Relaxed structures from a DFT study of interstitial H near the interface of SiO2 on the polar faces of 4H-SiC

They can include metastable forms and reference structures, such as a clean host or a free molecule. Learned potentials proposed many of the starting structures, and made any amorphous part.

A periodic cell (C91H9O63Si120, charge +1), relaxed in r2SCAN:
283
Lattice="11.0972 0 0 -0.4268 11.089 0 -0.8096 0.6209 25.9901" pbc="T T T"
C 4.064 4.634 0.495
C 4.934 1.632 0.647
C 3.173 7.625 0.616
C 7.963 1.041 0.73
C 0.977 5.301 0.722
C 6.162 6.863 0.694
C 8.282 9.026 0.7
C 10.854 0.111 0.757
C 1.888 2.381 0.753
C 10.017 3.052 0.777
C 7.035 3.889 0.771
C 9.189 6.066 0.805
C 0.187 8.288 0.795
C 5.306 9.816 0.778
C 2.32 10.56 0.751
Si 3.627 2.898 1.23
Si 2.757 5.853 1.164
Si 6.599 2.175 1.344
Si 5.742 5.13 1.288
Si 7.858 7.319 1.348
Si 4.88 8.085 1.327
Si 1.899 8.818 1.335
Si 7.036 10.321 1.266
Si 1.462 0.661 1.374
Si 0.609 3.579 1.378
Si 8.74 4.318 1.383
Si -0.221 6.585 1.429
Si 9.988 9.499 1.374
Si 4.036 11.041 1.36
Si 9.635 1.365 1.488
C 2.753 5.844 3.12
C 6.596 2.152 3.232
C 3.622 2.9 3.158
C 5.73 5.112 3.19
C 7.878 7.319 3.23
C 4.88 8.072 3.211
C 1.907 8.806 3.225
C 7.036 10.312 3.187
C 4.036 11.036 3.238
C 1.47 0.669 3.255
C 9.604 1.389 3.324
C 0.62 3.61 3.257
C 8.738 4.357 3.257
C -0.219 6.573 3.283
C 10.003 9.522 3.255
Si 5.311 3.388 3.838
Si 2.342 4.127 3.816
Si 7.44 5.595 3.85
Si 4.45 6.342 3.819
Si 1.499 7.073 3.846
Si 6.593 8.572 3.831
Si 6.173 0.43 3.857
Si 3.186 1.18 3.852
Si 0.212 1.897 3.915
Si 8.3 2.634 3.885
Si 10.447 4.845 3.887
Si 9.584 7.805 3.884
Si 3.608 9.307 3.861
Si 0.621 10.027 3.875
Si 8.728 10.752 3.893
C 5.313 3.383 5.742
C 2.343 4.128 5.731
C 7.443 5.598 5.744
C 4.455 6.346 5.726
C 1.494 7.076 5.745
C 6.591 8.568 5.734
C 6.17 0.42 5.752
C 3.184 1.175 5.758
C 0.201 1.9 5.792
C 8.298 2.634 5.768
C 10.443 4.852 5.768
C 9.585 7.81 5.769
C 3.608 9.306 5.758
C 0.622 10.032 5.773
C 8.725 10.758 5.777
Si 1.482 0.671 6.4
Si 9.579 1.398 6.384
Si 6.586 2.141 6.375
Si 3.613 2.896 6.383
Si 0.64 3.632 6.378
Si 8.728 4.364 6.371
Si 5.73 5.114 6.358
Si 2.763 5.847 6.378
Si -0.216 6.582 6.369
Si 7.865 7.33 6.361
Si 4.885 8.07 6.368
Si 1.908 8.801 6.387
Si 10.011 9.535 6.397
Si 7.016 10.28 6.393
Si 4.037 11.029 6.387
C 5.726 5.118 8.246
C -0.214 6.588 8.25
C 7.862 7.339 8.242
C 1.478 0.676 8.295
C 9.577 1.397 8.262
C 6.581 2.133 8.262
C 3.612 2.892 8.287
C 0.643 3.634 8.262
C 8.73 4.364 8.252
C 2.759 5.848 8.281
C 4.886 8.07 8.269
C 1.906 8.803 8.283
C 10.011 9.542 8.287
C 7.014 10.285 8.29
C 4.034 11.026 8.289
Si 6.991 3.865 8.84
Si 9.161 6.121 8.83
Si 7.873 0.924 8.916
Si 4.882 1.659 8.937
Si 1.908 2.406 8.924
Si 10.037 3.113 8.852
Si 4.033 4.616 8.917
Si 1.052 5.354 8.91
Si 6.163 6.837 8.89
Si 3.187 7.573 8.917
Si 0.196 8.308 8.904
Si 8.296 9.052 8.907
Si 5.308 9.79 8.922
Si 2.33 10.529 8.917
Si -0.665 11.272 8.911
C 10.046 3.103 10.718
C 6.981 3.857 10.696
C 9.159 6.127 10.684
C 7.875 0.93 10.833
C 1.904 2.415 10.839
C 4.036 4.619 10.83
C 1.049 5.352 10.825
C 6.164 6.837 10.794
C 3.189 7.577 10.83
C 0.19 8.304 10.801
C 8.294 9.054 10.809
C 5.308 9.791 10.833
C 2.324 10.533 10.813
C -0.669 11.282 10.812
C 4.878 1.659 10.872
Si 8.728 4.363 11.112
Si 1.47 0.682 11.419
Si 5.768 5.101 11.398
Si -0.261 6.569 11.403
Si 7.879 7.307 11.397
Si 1.892 8.808 11.425
Si 10.011 9.551 11.408
Si 7.018 10.288 11.448
Si 9.582 1.434 11.455
Si 6.603 2.173 11.455
Si 3.599 2.911 11.497
Si 0.599 3.631 11.453
Si 2.761 5.853 11.457
Si 4.899 8.067 11.466
Si 4.02 11.007 11.477
C 8.732 4.348 12.839
C 1.474 0.685 13.297
C 5.81 5.09 13.288
C -0.29 6.543 13.312
C 7.896 7.28 13.3
C 1.873 8.807 13.31
C 10.013 9.568 13.29
C 7.016 10.288 13.346
C 9.577 1.461 13.448
C 6.615 2.186 13.396
C 0.558 3.638 13.412
C 2.778 5.869 13.369
C 4.915 8.062 13.418
C 4.017 10.991 13.409
C 3.578 2.933 13.47
Si 7.631 5.448 13.815
Si 8.348 2.891 13.896
Si 10.188 4.804 13.864
Si 4.547 6.306 13.936
Si 1.414 7.08 13.905
Si 9.59 7.82 13.866
Si 0.611 10.047 13.903
Si 8.722 10.785 13.95
Si 6.166 0.439 13.971
Si 3.173 1.165 13.958
Si 0.213 1.896 13.982
Si 5.343 3.421 13.972
Si 2.239 4.207 14.038
Si 6.657 8.534 13.976
Si 3.557 9.226 14.027
C 8.715 4.416 15.167
H 1.254 7.161 15.352
O 9.534 7.956 15.501
O 6.029 0.452 15.593
O 2.973 1.058 15.618
O 5.484 3.62 15.614
O 4.765 6.167 15.578
O 6.976 8.571 15.616
O 0.672 10.226 15.588
O 8.729 10.527 15.589
O 0.425 1.693 15.674
O 1.966 4.491 15.66
O 3.327 8.964 15.656
Si 8.474 9.01 16.148
Si 1.53 0.584 16.156
H 8.697 4.458 16.253
Si 5.155 4.908 16.535
H 10.309 1.717 17.03
Si 6.21 0.749 17.149
Si 2.367 5.149 17.087
O 2.415 6.766 17.117
Si 3.071 8.247 17.09
O 7.422 1.796 17.334
O 3.836 4.569 17.418
O 6.231 5.252 17.688
O 8.735 8.946 17.721
O 4.865 1.44 17.781
O 4.501 8.196 17.818
O 1.728 0.507 17.886
O 10.002 1.516 17.926
O 6.074 10.407 17.862
O 2.045 9.146 18.006
H 2.083 1.369 18.315
O 1.453 4.597 18.311
Si 8.595 2.135 18.395
O 8.715 3.751 18.549
Si 5.563 9.08 18.641
O 8.892 6.457 18.721
Si 8.357 7.972 18.949
Si 1.468 10.226 19.021
O 2.841 2.498 19.13
O 6.745 8.066 19.062
Si 4.484 2.214 19.15
Si 5.817 5.059 19.282
O 5.294 3.537 19.476
Si 8.655 5.054 19.512
Si 1.811 3.707 19.622
O 0.006 10.021 19.607
H 4.811 6.011 19.739
O 8.156 1.409 19.774
O 4.835 9.599 19.973
O 0.464 2.995 20.156
O 7.173 5.174 20.156
O 2.466 10.611 20.225
O 4.824 1.198 20.343
O 9.023 8.566 20.284
O 9.756 4.866 20.675
Si 4.038 10.763 20.721
O 2.441 4.578 20.848
Si 10.062 9.664 20.828
Si 8.654 1.141 21.287
Si -0.552 3.595 21.301
O 9.25 10.966 21.322
O 9.502 2.455 21.724
O 1.068 6.653 21.72
O -0.185 8.992 22.023
O 7.329 0.909 22.199
Si 1.669 5.207 22.16
O 4.52 10.65 22.249
O 0.422 4.181 22.473
Si 0.226 7.604 22.736
Si 5.623 11.513 23.096
O 9.988 6.785 23.187
O 2.554 5.476 23.478
O 5.216 1.562 23.835
O 1.183 7.895 24.008
O 8.85 4.459 24.087
O 4.136 3.697 24.226
O 9.765 2.03 24.308
O 5.083 5.996 24.299
O 3.952 8.196 24.26
O 6.689 8.244 24.272
O 2.38 10.116 24.32
O 8.715 10.374 24.324
O 6.17 10.648 24.323
O 0.002 11.241 24.321
O 2.624 1.586 24.36
Si 9.601 5.878 24.468
Si 3.692 5.171 24.605
Si 4.076 2.204 24.759
Si 5.33 7.516 24.818
Si 2.455 8.563 24.759
Si 7.331 9.662 24.842
Si 1.5 11.322 24.901
Si 9.637 11.627 24.885
Si 8.803 3.124 25.042
O 7.448 2.143 25.318
O -0.08 5.672 25.277
O 8.559 6.766 25.344
H 0.997 3.014 25.648
H 6.258 4.496 25.666
H -0.645 8.864 25.69
H 4.46 10.447 25.676

A periodic cell (C91H9O63Si120, charge +1), relaxed in r2SCAN:
283
Lattice="11.0972 0 0 -0.4268 11.089 0 -0.8096 0.6209 25.9901" pbc="T T T"
C 4.058 4.636 0.51
C 3.169 7.626 0.63
C 7.959 1.04 0.74
C 4.927 1.637 0.657
C 0.971 5.301 0.732
C 6.156 6.863 0.704
C 8.273 9.029 0.702
C 10.848 0.112 0.767
C 1.884 2.382 0.764
C 10.011 3.052 0.789
C 7.031 3.89 0.781
C 9.182 6.067 0.819
C 0.181 8.289 0.805
C 5.302 9.817 0.787
C 2.316 10.56 0.761
Si 3.622 2.9 1.24
Si 2.752 5.854 1.174
Si 5.736 5.13 1.297
Si 4.876 8.086 1.335
Si 1.893 8.819 1.345
Si 7.031 10.322 1.274
Si 1.457 0.661 1.381
Si 6.594 2.176 1.351
Si 0.604 3.579 1.387
Si 8.736 4.318 1.393
Si -0.227 6.586 1.438
Si 7.852 7.322 1.354
Si 9.98 9.5 1.379
Si 4.031 11.043 1.366
Si 9.631 1.365 1.498
C 2.749 5.845 3.131
C 6.593 2.152 3.241
C 3.618 2.9 3.17
C 5.727 5.112 3.2
C 7.874 7.32 3.239
C 4.877 8.073 3.222
C 1.903 8.806 3.236
C 7.033 10.312 3.197
C 4.033 11.037 3.247
C 1.467 0.669 3.264
C 9.601 1.389 3.335
C 0.617 3.61 3.268
C 8.734 4.357 3.268
C -0.223 6.573 3.294
C 9.998 9.522 3.263
Si 5.308 3.388 3.845
Si 2.339 4.128 3.825
Si 4.447 6.342 3.826
Si 6.59 8.572 3.839
Si 6.17 0.43 3.864
Si 3.183 1.18 3.859
Si 0.209 1.897 3.923
Si 8.297 2.634 3.893
Si 10.444 4.845 3.895
Si 7.437 5.596 3.857
Si 1.495 7.074 3.854
Si 9.58 7.806 3.891
Si 3.605 9.308 3.868
Si 0.617 10.027 3.882
Si 8.725 10.752 3.901
C 2.342 4.128 5.742
C 4.453 6.346 5.736
C 6.589 8.568 5.744
C 6.169 0.419 5.761
C 3.183 1.175 5.767
C 0.2 1.899 5.802
C 8.297 2.634 5.778
C 5.312 3.383 5.751
C 10.442 4.852 5.778
C 7.441 5.598 5.753
C 1.492 7.076 5.755
C 9.584 7.81 5.778
C 3.606 9.306 5.767
C 0.621 10.032 5.782
C 8.723 10.757 5.786
Si 1.481 0.671 6.407
Si 9.579 1.397 6.392
Si 6.585 2.14 6.382
Si 3.612 2.896 6.39
Si 0.639 3.631 6.386
Si 8.727 4.364 6.378
Si 5.729 5.114 6.365
Si 2.762 5.847 6.386
Si -0.217 6.581 6.376
Si 7.864 7.33 6.368
Si 4.884 8.069 6.375
Si 1.906 8.801 6.394
Si 10.01 9.535 6.404
Si 7.014 10.28 6.4
Si 4.036 11.028 6.394
C 7.862 7.338 8.25
C 1.479 0.675 8.304
C 9.578 1.396 8.271
C 6.582 2.132 8.271
C 3.613 2.891 8.297
C 0.643 3.633 8.271
C 8.73 4.363 8.261
C 5.727 5.117 8.255
C 2.759 5.847 8.29
C -0.214 6.587 8.258
C 4.886 8.069 8.277
C 1.906 8.802 8.291
C 10.011 9.542 8.296
C 7.014 10.285 8.298
C 4.034 11.026 8.298
Si 6.992 3.864 8.847
Si 9.161 6.12 8.837
Si 7.874 0.923 8.923
Si 4.883 1.657 8.943
Si 1.909 2.406 8.93
Si 10.038 3.112 8.859
Si 4.034 4.615 8.923
Si 1.052 5.353 8.917
Si 6.164 6.837 8.897
Si 3.188 7.571 8.923
Si 0.197 8.306 8.91
Si 8.297 9.051 8.912
Si 5.309 9.789 8.928
Si 2.331 10.528 8.922
Si -0.662 11.272 8.919
C 10.049 3.102 10.727
C 6.984 3.855 10.704
C 9.16 6.126 10.691
C 7.879 0.928 10.841
C 1.907 2.415 10.848
C 4.038 4.618 10.84
C 1.05 5.35 10.833
C 6.165 6.837 10.802
C 3.192 7.574 10.836
C 0.193 8.302 10.808
C 8.296 9.052 10.814
C 5.31 9.79 10.842
C 2.326 10.53 10.822
C -0.663 11.281 10.825
C 4.881 1.657 10.883
Si 8.731 4.362 11.119
Si 1.477 0.682 11.424
Si 5.772 5.101 11.403
Si -0.261 6.568 11.41
Si 7.881 7.306 11.404
Si 1.895 8.803 11.43
Si 10.013 9.547 11.412
Si 9.586 1.433 11.464
Si 6.608 2.171 11.461
Si 3.602 2.911 11.498
Si 0.601 3.631 11.462
Si 2.761 5.851 11.464
Si 4.9 8.066 11.475
Si 7.022 10.285 11.452
Si 4.023 11.003 11.48
C 8.736 4.346 12.846
C 1.488 0.686 13.316
C 5.813 5.09 13.291
C -0.289 6.541 13.319
C 7.898 7.279 13.308
C 1.877 8.802 13.314
C 10.017 9.566 13.29
C 7.022 10.284 13.348
C 6.62 2.182 13.406
C 0.562 3.635 13.423
C 2.779 5.866 13.376
C 4.915 8.062 13.427
C 4.019 10.986 13.426
C 9.585 1.457 13.455
C 3.583 2.932 13.488
Si 7.635 5.447 13.822
Si 3.182 1.165 13.915
Si 8.356 2.889 13.905
Si 10.19 4.803 13.873
Si 4.548 6.306 13.938
Si 1.414 7.077 13.914
Si 9.592 7.819 13.875
Si 0.615 10.04 13.897
Si 6.179 0.431 13.97
Si 0.218 1.894 13.998
Si 5.355 3.426 13.978
Si 6.659 8.531 13.986
Si 8.728 10.781 13.955
Si 2.236 4.211 14.056
Si 3.553 9.212 14.053
C 8.717 4.414 15.175
H 1.254 7.157 15.36
O 9.535 7.955 15.509
O 6.031 0.416 15.594
O 5.482 3.623 15.618
O 4.769 6.173 15.572
O 6.977 8.576 15.623
O 0.673 10.218 15.559
O 8.732 10.524 15.591
O 2.955 1.052 15.691
O 0.439 1.69 15.675
O 1.977 4.473 15.677
O 3.314 8.971 15.68
Si 8.476 9.009 16.16
Si 1.409 0.529 16.293
H 8.698 4.458 16.261
H 3.671 1.261 16.385
Si 5.165 4.926 16.537
H 10.32 1.879 17.073
Si 2.372 5.137 17.113
O 2.406 6.753 17.109
Si 3.057 8.241 17.128
Si 6.173 0.718 17.156
O 7.331 1.797 17.399
O 3.854 4.568 17.419
O 4.728 1.438 17.6
O 6.253 5.294 17.666
O 8.725 8.96 17.731
O 4.516 8.143 17.8
O 9.931 1.519 17.88
O 5.977 10.403 17.919
O 1.2 11.511 17.869
O 2.079 9.122 18.078
O 1.473 4.576 18.334
Si 8.553 2.15 18.411
O 8.7 3.766 18.531
O 8.909 6.473 18.727
Si 5.528 9.029 18.678
Si 8.363 7.983 18.968
Si 1.447 10.305 18.986
Si 4.498 2.191 19.078
O 6.75 8.058 19.071
O 2.951 2.585 19.265
O 5.479 3.422 19.316
Si 5.857 4.997 19.252
Si 8.673 5.065 19.509
Si 1.85 3.703 19.664
O 0.022 10.003 19.653
O 8.166 1.422 19.795
H 4.786 5.852 19.751
O 4.779 9.473 20.025
O 4.99 1.076 20.118
O 0.495 2.995 20.195
O 7.189 5.18 20.151
O 2.467 10.672 20.202
O 9.015 8.584 20.303
O 9.776 4.865 20.661
Si 4.036 10.743 20.666
Si 10.066 9.681 20.848
O 2.425 4.638 20.88
Si 8.663 1.161 21.307
Si -0.533 3.604 21.314
O 9.244 10.98 21.343
O 9.509 2.475 21.743
O 1.049 6.694 21.751
O -0.228 9.018 22.081
O 7.333 0.948 22.22
Si 1.65 5.247 22.184
O 4.495 10.742 22.209
O 0.408 4.215 22.5
Si 0.198 7.629 22.768
Si 5.614 11.541 23.087
O 9.967 6.791 23.207
O 2.533 5.515 23.508
O 5.225 1.583 23.863
O 1.15 7.91 24.05
O 8.835 4.46 24.102
O 4.095 3.702 24.227
O 9.77 2.036 24.322
O 5.078 5.989 24.316
O 3.94 8.186 24.271
O 6.682 8.239 24.284
O 2.384 10.115 24.334
O 8.698 10.385 24.333
O 6.145 10.634 24.295
O -0.004 11.233 24.336
O 2.619 1.582 24.37
Si 9.59 5.876 24.481
Si 3.676 5.179 24.616
Si 4.065 2.211 24.768
Si 5.322 7.512 24.826
Si 2.445 8.562 24.772
Si 7.312 9.669 24.839
Si 1.496 11.317 24.908
Si 9.631 11.628 24.893
Si 8.8 3.123 25.052
O 7.452 2.134 25.331
O -0.091 5.665 25.291
O 8.549 6.764 25.36
H 0.993 3.015 25.659
H 6.254 4.499 25.676
H -0.648 8.863 25.7
H 4.459 10.449 25.684

A periodic cell (C91H9O63Si120, charge -1), relaxed in r2SCAN:
283
Lattice="11.0972 0 0 -0.4268 11.089 0 -0.8096 0.6209 25.9901" pbc="T T T"
C 4.055 4.63 0.498
C 4.923 1.631 0.648
C 3.167 7.619 0.62
C 7.956 1.035 0.729
C 0.968 5.294 0.719
C 6.153 6.857 0.692
C 8.269 9.022 0.69
C 10.846 0.106 0.754
C 1.881 2.377 0.752
C 10.01 3.044 0.777
C 7.029 3.883 0.768
C 9.18 6.06 0.805
C 0.179 8.283 0.793
C 5.3 9.811 0.772
C 2.313 10.553 0.751
Si 3.62 2.894 1.23
Si 2.75 5.847 1.163
Si 6.591 2.169 1.341
Si 5.734 5.124 1.284
Si 7.85 7.315 1.341
Si 4.873 8.08 1.323
Si 1.892 8.812 1.334
Si 7.029 10.315 1.261
Si 1.455 0.655 1.371
Si 0.601 3.573 1.376
Si 8.734 4.31 1.381
Si -0.229 6.579 1.425
Si 9.978 9.493 1.365
Si 4.029 11.037 1.355
Si 9.629 1.358 1.486
C 2.749 5.837 3.118
C 6.593 2.145 3.227
C 3.617 2.893 3.157
C 5.727 5.105 3.186
C 7.875 7.313 3.224
C 4.877 8.066 3.207
C 1.903 8.799 3.223
C 9.998 9.515 3.248
C 7.033 10.306 3.182
C 4.033 11.03 3.233
C 1.467 0.663 3.251
C 9.601 1.382 3.321
C 0.617 3.603 3.254
C 8.734 4.35 3.253
C -0.222 6.565 3.279
Si 5.309 3.381 3.837
Si 2.339 4.12 3.817
Si 7.438 5.588 3.847
Si 4.448 6.335 3.816
Si 1.496 7.066 3.844
Si 6.591 8.565 3.829
Si 6.17 0.423 3.854
Si 3.183 1.173 3.851
Si 0.209 1.89 3.914
Si 8.298 2.626 3.884
Si 10.445 4.838 3.885
Si 9.581 7.798 3.88
Si 3.606 9.301 3.858
Si 0.618 10.021 3.872
Si 8.726 10.745 3.89
C 6.172 0.412 5.745
C 5.314 3.375 5.736
C 2.344 4.12 5.727
C 7.444 5.59 5.738
C 4.456 6.337 5.72
C 1.496 7.068 5.739
C 6.593 8.56 5.727
C 3.185 1.168 5.752
C 0.202 1.892 5.787
C 8.299 2.626 5.763
C 10.445 4.844 5.762
C 9.588 7.802 5.761
C 3.609 9.299 5.751
C 0.623 10.025 5.766
C 8.726 10.75 5.77
Si 1.483 0.664 6.401
Si 9.581 1.391 6.385
Si 6.588 2.132 6.376
Si 3.615 2.888 6.385
Si 0.642 3.624 6.38
Si 8.73 4.355 6.371
Si 5.732 5.105 6.358
Si 2.765 5.838 6.379
Si -0.213 6.573 6.369
Si 7.868 7.322 6.359
Si 4.888 8.062 6.367
Si 1.91 8.793 6.385
Si 10.013 9.527 6.395
Si 7.018 10.273 6.392
Si 4.039 11.021 6.387
C 8.737 4.353 8.245
C 5.732 5.107 8.238
C -0.207 6.577 8.241
C 7.869 7.329 8.231
C 1.483 0.668 8.287
C 9.582 1.389 8.255
C 6.586 2.123 8.256
C 3.618 2.883 8.281
C 0.649 3.625 8.256
C 2.764 5.838 8.274
C 4.893 8.061 8.257
C 1.911 8.794 8.271
C 10.016 9.533 8.275
C 7.02 10.278 8.28
C 4.04 11.019 8.279
Si 6.999 3.854 8.841
Si 9.168 6.11 8.829
Si 7.88 0.915 8.92
Si 4.887 1.65 8.943
Si 1.915 2.399 8.93
Si 10.046 3.103 8.857
Si 4.038 4.606 8.921
Si 1.059 5.343 8.916
Si 6.171 6.827 8.887
Si 3.195 7.562 8.915
Si 0.202 8.297 8.9
Si 8.302 9.043 8.904
Si 5.314 9.782 8.92
Si 2.337 10.521 8.915
Si -0.659 11.263 8.911
C 10.061 3.092 10.716
C 6.994 3.844 10.688
C 9.17 6.115 10.675
C 7.886 0.921 10.827
C 1.915 2.408 10.833
C 4.044 4.608 10.824
C 1.061 5.34 10.824
C 6.176 6.824 10.775
C 3.202 7.566 10.812
C 0.198 8.291 10.783
C 8.303 9.042 10.795
C 5.318 9.784 10.817
C 2.334 10.524 10.796
C -0.661 11.272 10.8
C 4.887 1.651 10.867
Si 8.741 4.351 11.113
Si 1.481 0.673 11.417
Si 5.779 5.089 11.396
Si -0.249 6.559 11.408
Si 7.889 7.295 11.394
Si 1.902 8.796 11.414
Si 10.021 9.539 11.403
Si 7.027 10.277 11.447
Si 9.596 1.423 11.466
Si 6.612 2.162 11.463
Si 3.608 2.902 11.516
Si 0.615 3.62 11.476
Si 2.775 5.846 11.469
Si 4.914 8.057 11.459
Si 4.029 10.996 11.485
C 8.749 4.334 12.836
C 1.487 0.674 13.269
C 5.824 5.076 13.267
C -0.274 6.531 13.303
C 7.911 7.267 13.286
C 1.882 8.794 13.268
C 10.026 9.555 13.269
C 7.031 10.278 13.33
C 9.597 1.45 13.442
C 6.626 2.174 13.394
C 0.578 3.624 13.433
C 2.798 5.867 13.367
C 4.941 8.053 13.374
C 4.027 10.976 13.396
C 3.589 2.923 13.475
Si 7.64 5.435 13.806
Si 8.363 2.876 13.896
Si 10.205 4.793 13.867
Si 4.572 6.311 13.934
Si 1.435 7.083 13.921
Si 9.606 7.81 13.857
Si 0.637 10.036 13.883
Si 8.739 10.772 13.941
Si 6.171 0.42 13.974
Si 3.175 1.142 13.974
Si 0.243 1.864 14.019
Si 5.353 3.416 13.981
Si 6.669 8.524 13.965
Si 3.564 9.189 14.03
Si 2.258 4.215 14.082
C 8.723 4.408 15.159
H 1.253 7.162 15.362
O 4.879 6.181 15.541
O 9.54 7.941 15.485
O 0.702 10.184 15.525
O 6.062 0.416 15.585
O 2.968 1.023 15.601
O 5.509 3.634 15.608
O 6.996 8.563 15.595
O 3.338 8.771 15.565
O 8.746 10.513 15.571
O 0.447 1.622 15.673
O 2.012 4.542 15.682
Si 8.491 9.002 16.145
Si 1.561 0.502 16.246
H 8.698 4.451 16.245
Si 5.198 4.938 16.535
O 2.496 6.873 17.047
H 10.417 1.727 17.121
Si 2.425 5.295 17.104
Si 6.211 0.703 17.158
Si 3.084 8.524 17.238
O 7.456 1.735 17.314
O 3.883 4.635 17.414
H 3.452 10.021 17.425
O 4.906 1.479 17.737
O 6.301 5.259 17.669
O 8.766 8.948 17.71
O 1.227 11.417 17.836
O 4.538 8.036 17.898
O 6.09 10.362 17.865
O 10.019 1.518 17.978
O 1.521 4.687 18.326
O 1.744 8.828 18.26
Si 8.598 2.131 18.384
O 8.713 3.755 18.523
Si 5.555 9.023 18.646
O 8.944 6.468 18.698
Si 8.397 7.979 18.949
Si 1.413 10.233 18.976
Si 4.532 2.221 19.127
O 6.796 8.063 19.076
O 2.972 2.633 19.224
Si 5.87 5.036 19.257
O 5.468 3.483 19.434
Si 8.685 5.066 19.48
Si 1.887 3.758 19.606
H 4.831 5.939 19.734
O -0.011 10.188 19.75
O 8.146 1.44 19.783
O 4.906 9.566 20.018
O 0.528 3.047 20.149
O 7.218 5.216 20.146
O 2.489 10.59 20.176
O 4.901 1.163 20.284
O 9.073 8.563 20.285
O 9.775 4.867 20.654
Si 4.034 10.747 20.653
O 2.446 4.66 20.874
Si 10.044 9.712 20.863
Si 8.635 1.174 21.29
Si -0.514 3.605 21.265
O 9.137 10.942 21.404
O 9.548 2.456 21.712
O 1.047 6.707 21.753
O -0.257 9.037 22.112
O 7.306 1.005 22.226
Si 1.65 5.251 22.157
O 4.485 10.689 22.223
O 0.41 4.218 22.479
Si 0.186 7.64 22.753
Si 5.594 11.53 23.057
O 9.962 6.787 23.2
O 2.523 5.513 23.503
O 5.208 1.555 23.872
O 8.823 4.455 24.097
O 1.134 7.909 24.053
O 4.097 3.696 24.224
O 9.764 2.029 24.313
O 5.075 5.983 24.308
O 3.932 8.177 24.265
O 6.676 8.234 24.277
O 2.384 10.112 24.333
O 8.705 10.369 24.336
O 6.155 10.64 24.279
O -0.007 11.228 24.33
O 2.603 1.586 24.372
Si 9.589 5.868 24.463
Si 3.668 5.175 24.596
Si 4.057 2.204 24.757
Si 5.316 7.507 24.813
Si 2.435 8.555 24.758
Si 7.307 9.667 24.822
Si 1.492 11.313 24.898
Si 9.627 11.621 24.878
Si 8.794 3.116 25.038
O 7.444 2.134 25.322
O -0.097 5.65 25.281
O 8.551 6.759 25.348
H 0.992 3.011 25.647
H 6.25 4.49 25.664
H -0.649 8.856 25.688
H 4.46 10.445 25.67
